Relaxed structures: Fm-3m YSb(100) on P42/mnm CoGa3(001)

2 cells of YSb(100) on 1 of CoGa3(001), with [010] along [100]; the film is strained by −0.5% and −0.5% in the plane and +0.4% along its normal. The learned potential PET-MAD placed the film on the substrate, for up to three pairs of terminations. DFT then relaxed up to 6 Å on each side of the interface, with the rest of the substrate held and the rest of the film rigid, and the same atoms of each slab alone.

The interface (8 Co, 24 Ga, 8 Sb and 8 Y atoms), relaxed in r2SCAN+rVV10:
48
Lattice="6.1609 0 0 0 6.1609 0 0 0 35.84" pbc="T T F"
Ga 5.312 0.841 6.621
Ga 1.99 1.985 6.63
Ga 4.166 4.168 6.617
Ga 0.845 5.329 6.637
Co 4.025 2.134 8.037
Ga 6.16 3.079 7.973
Co 2.136 4.019 8.043
Ga 3.087 6.156 7.976
Ga 2.129 2.125 9.579
Ga 4.037 4.032 9.573
Ga 5.211 0.948 9.705
Ga 0.946 5.214 9.701
Ga 3.08 0 11.24
Co 0.956 0.956 11.24
Ga 0 3.08 11.24
Co 5.205 5.205 11.24
Ga 5.229 0.931 12.796
Ga 0.94 5.221 12.78
Ga 2.146 2.146 12.876
Ga 4.016 4.015 12.877
Ga 3.087 0 14.412
Co 4.044 2.117 14.441
Ga 0.001 3.072 14.412
Co 2.12 4.041 14.421
Ga 2.132 2.124 15.949
Ga 4.038 4.03 15.948
Ga 5.151 1.01 16.241
Ga 0.972 5.189 16.155
Co 0.977 0.944 17.573
Ga 0.086 3.098 17.601
Co 5.217 5.184 17.573
Ga 3.062 6.073 17.601
Y 4.439 1.716 19.89
Sb 1.342 1.944 19.924
Sb 4.213 4.812 19.922
Y 1.099 5.059 19.893
Y 1.231 1.827 22.984
Sb 4.319 1.836 22.981
Sb 1.245 4.911 22.992
Y 4.329 4.925 22.984
Sb 1.244 1.832 26.037
Sb 4.325 4.912 26.037
Y 4.325 1.829 26.119
Y 1.244 4.909 26.119
Y 1.242 1.83 29.027
Y 4.322 4.91 29.027
Sb 4.324 1.831 29.285
Sb 1.244 4.912 29.285

The strained slab of Fm-3m YSb(100) alone (8 Sb and 8 Y atoms), relaxed in r2SCAN+rVV10:
16
Lattice="6.1609 0 0 0 6.1609 0 0 0 23.04" pbc="T T F"
Sb 1.224 1.849 6.766
Sb 4.304 4.929 6.766
Y 4.304 1.848 7.005
Y 1.224 4.929 7.005
Y 1.223 1.846 9.925
Y 4.304 4.926 9.925
Sb 4.304 1.846 10.014
Sb 1.223 4.926 10.014
Sb 1.222 1.843 13.025
Sb 4.302 4.923 13.025
Y 4.302 1.84 13.107
Y 1.222 4.92 13.107
Y 1.219 1.841 16.015
Y 4.299 4.921 16.015
Sb 4.301 1.843 16.273
Sb 1.221 4.923 16.273

The interface (8 Co, 24 Ga, 8 Sb and 8 Y atoms), relaxed in r2SCAN+rVV10:
48
Lattice="6.1609 0 0 0 6.1609 0 0 0 38.4" pbc="T T F"
Ga 0.005 3.085 7.499
Ga 3.074 6.155 7.502
Co 0.914 0.916 7.884
Co 5.244 5.245 7.88
Ga 5.142 1.018 9.19
Ga 1.009 5.152 9.204
Ga 2.148 2.14 9.337
Ga 4.022 4.021 9.346
Co 4.03 2.131 10.933
Ga 0.003 3.071 10.855
Co 2.131 4.029 10.935
Ga 3.083 6.16 10.858
Ga 5.228 0.933 12.547
Ga 2.147 2.147 12.47
Ga 4.013 4.013 12.47
Ga 0.933 5.228 12.547
Ga 3.082 0 14.133
Co 0.965 0.964 14.094
Ga 0 3.08 14.132
Co 5.199 5.197 14.092
Ga 5.198 0.965 15.589
Ga 0.967 5.194 15.589
Ga 2.101 2.099 15.804
Ga 4.067 4.064 15.806
Co 4.038 2.127 17.239
Co 2.13 4.034 17.239
Ga 3.084 0 17.47
Ga 0.004 3.08 17.473
Ga 5.284 0.876 18.906
Ga 2.155 2.15 18.893
Ga 4.016 4.014 18.89
Ga 0.886 5.283 18.907
Sb 4.582 1.577 21.512
Sb 1.589 4.572 21.512
Y 1.484 1.473 21.669
Y 4.687 4.675 21.671
Y 4.627 1.534 24.649
Y 1.548 4.612 24.649
Sb 1.554 1.54 24.715
Sb 4.621 4.606 24.716
Sb 4.628 1.533 27.731
Sb 1.547 4.614 27.731
Y 1.547 1.53 27.814
Y 4.628 4.611 27.814
Y 4.625 1.531 30.721
Y 1.544 4.612 30.721
Sb 1.546 1.533 30.979
Sb 4.627 4.613 30.979

The interface (8 Co, 24 Ga, 8 Sb and 8 Y atoms), relaxed in r2SCAN+rVV10:
48
Lattice="6.1609 0 0 0 6.1609 0 0 0 38.4" pbc="T T F"
Ga 4.087 3.989 7.397
Ga 0.22 5.156 7.703
Ga 3.041 0.098 8.393
Ga 0.124 2.591 8.442
Co 2.072 4.083 8.711
Co 4.018 2.149 8.858
Ga 2.092 2.106 10.186
Ga 4.053 4.075 10.219
Ga 5.223 0.882 10.34
Ga 0.975 5.18 10.431
Ga 3.079 0.009 11.863
Co 0.956 0.956 11.936
Ga 6.143 3.065 11.85
Co 5.202 5.205 11.944
Ga 5.228 0.933 13.472
Ga 2.147 2.147 13.549
Ga 4.013 4.013 13.549
Ga 0.933 5.228 13.472
Co 2.116 4.035 15.045
Co 4.048 2.114 15.084
Ga 6.125 3.164 15.219
Ga 3.109 6.133 15.273
Ga 2.058 2.089 16.544
Ga 5.309 0.948 16.704
Ga 3.947 3.929 16.733
Ga 1.054 5.108 16.908
Co 5.21 5.226 18.119
Co 1.026 0.95 18.29
Ga 2.975 5.755 18.678
Ga 0.105 3.239 18.753
Ga 2.775 2.313 19.155
Ga 5.111 1.028 19.429
Y 4.528 3.614 21.373
Y 1.289 0.552 21.515
Sb 1.477 3.659 21.485
Sb 4.387 0.505 21.879
Sb 1.499 0.564 24.688
Y 1.507 3.645 24.678
Sb 4.587 3.666 24.674
Y 4.597 0.593 24.813
Sb 4.59 0.575 27.78
Sb 1.51 3.655 27.78
Y 1.51 0.572 27.863
Y 4.59 3.652 27.863
Y 4.587 0.573 30.771
Y 1.507 3.653 30.771
Sb 1.509 0.575 31.028
Sb 4.589 3.655 31.028
